Relaxed surfaces of Mg3AlZn16O21H20F19 (P1)

Miller indices refer to the conventional cell with roughly a = 8.0 Å, b = 9.1 Å, c = 10.4 Å, alpha = 80.7°, beta = 108.0°, gamma = 98.8°. A slab's termination, or an adsorbate's site, needn't be the most stable one. Unless it was free, the lattice is the bulk crystal's, which may come from another functional.

A (010) slab (2 Al, 38 F, 40 H, 6 Mg, 42 O and 32 Zn atoms), relaxed in r2SCAN with the first 99 atoms held:
160
Lattice="7.9792 0 0 3.1895 9.867 0 0 0 33.6812" pbc="T T F"
F 4.695 4.612 11.474
O 5.754 7.155 11.535
O 10.44 9.541 11.508
F 8.181 2.317 11.623
H 10.859 8.972 12.254
H 2.442 1.735 12.374
O 7.625 5.019 12.403
Mg 4.04 6.432 12.415
Zn 6.831 8.626 12.403
F 1.91 0.12 12.499
Zn 6.579 1.259 12.522
O 2.896 2.594 12.454
Zn 1.374 3.952 12.452
H 5.399 3.425 12.588
H 7.974 5.917 12.559
F 8.65 7.515 12.558
F 4.776 0.354 13.225
O 5.753 2.912 13.341
O 2.479 5.408 13.274
O 3.459 8.097 13.447
H 2.876 4.869 13.978
F 5.208 5.812 14.024
Zn 4.02 2.103 14.09
O 7.786 0.813 14.183
Zn 6.863 4.457 14.171
Mg 9.843 7.112 14.222
H 5.705 7.431 14.194
Al 4.445 9.417 14.164
H 8.131 1.72 14.312
O 6.058 8.341 14.282
F 8.635 3.303 14.372
H 8.566 9.227 14.433
O 2.412 1.073 14.976
F 8.092 6.135 14.954
F 3.45 3.753 15.226
O 8.942 8.703 15.167
H 2.854 0.578 15.693
F 5.218 1.641 15.815
H 5.75 3.273 15.934
Zn 7.315 7.837 15.924
Zn 6.881 0.325 15.952
O 6.168 4.152 16.03
Zn 4.598 5.443 16.023
O 2.905 6.537 15.992
F 3.992 9.064 15.962
Zn 1.82 2.742 16.085
H 8.712 4.98 16.127
H 3.279 7.422 16.14
F 8.031 1.875 16.799
O 9.022 4.463 16.895
O 5.771 6.946 16.86
F 6.686 9.548 17.023
H 6.187 6.397 17.554
Zn 7.341 3.716 17.689
F 8.451 7.338 17.728
H 8.979 8.959 17.729
Zn 4.668 1.284 17.829
O 2.958 2.37 17.762
Zn 2.155 5.968 17.778
O 9.407 9.833 17.823
H 3.298 3.28 17.885
F 3.96 4.841 17.943
H 0.694 0.809 18.001
Zn 5.121 8.515 17.96
O 5.818 2.793 18.647
F 3.335 7.616 18.567
O 1.058 0.287 18.742
F 6.793 5.414 18.838
H 6.253 2.257 19.339
F 8.527 3.146 19.401
Zn 10.521 9.348 19.485
Zn 2.203 1.844 19.565
H 9.157 4.745 19.565
O 9.524 5.644 19.647
Mg 7.921 6.917 19.645
O 6.226 8.108 19.611
F 3.992 0.731 19.75
Zn 5.1 4.347 19.713
H 4.021 6.539 19.744
H 6.58 9.006 19.756
F 3.323 3.5 20.44
O 4.382 6.044 20.502
O 9.068 8.43 20.475
F 6.809 1.205 20.59
H 9.488 7.86 21.221
H 1.07 0.624 21.341
O 1.524 1.482 21.421
Zn 7.981 2.84 21.419
O 6.253 3.908 21.37
Mg 2.668 5.321 21.382
Zn 5.459 7.514 21.37
Zn 5.207 0.147 21.488
H 6.603 4.805 21.526
F 7.278 6.404 21.525
F 3.728 8.876 21.466
H 4.028 2.314 21.555
O 9.086 4.297 22.241
F 6.594 9.109 22.192
O 4.381 1.801 22.308
H 9.9 6.209 7.159
O 2.259 5.701 7.903
F 4.617 0.557 8.015
H 7.204 0.243 8.435
O 7.446 1.14 8.736
H 4.634 4.212 8.722
Zn 5.832 2.098 8.781
O 4.37 3.282 8.823
F 10.126 8.376 8.824
Zn 8.828 5.023 8.941
Zn 3.532 6.942 8.941
H 2.039 1.912 8.952
F 5.182 5.931 8.967
Zn 6.499 9.708 9.16
F 4.863 8.656 9.294
O 7.29 4.025 9.51
O 2.273 1.438 9.761
F 8.103 6.623 9.89
H 7.651 3.407 10.173
Zn 0.521 0.654 10.36
F 1.964 4.254 10.444
Zn 3.617 2.974 10.607
Mg 9.306 8.044 10.625
Zn 6.427 5.463 10.655
O 7.621 9.231 10.675
F 5.362 1.784 10.843
H 2.527 5.815 10.772
O 2.872 6.721 10.793
H 5.429 7.636 10.755
H 4.807 0.251 10.854
O 10.046 6.987 22.392
F 3.854 4.767 22.928
H 1.475 3.778 22.972
H 6.78 0.684 23.07
Zn 2.707 1.015 23.103
H 4.303 6.295 23.099
Al 3.05 8.276 23.116
O 9.654 9.628 23.05
Zn 5.45 3.391 23.173
O 4.661 7.201 23.246
F 7.208 2.233 23.347
Mg 8.538 5.983 23.274
H 7.191 8.152 23.527
F 6.788 5.048 23.866
O 4.284 9.706 23.93
O 7.554 7.645 24.285
F 1.812 2.402 24.451
H 4.754 9.233 24.626
Zn 5.942 6.617 24.721
F 3.913 0.472 24.77
Zn 8.207 1.401 24.821
Zn 8.742 9.268 24.809
F 10.448 8.056 24.853
O 4.663 3.215 24.974
Zn 3.342 4.578 25.015
O 9.647 5.411 24.964
H 4.349 2.306 25.095
H 9.861 6.286 25.318
F 6.733 0.743 25.786
O 4.684 5.896 25.919
H 5.143 5.306 26.526
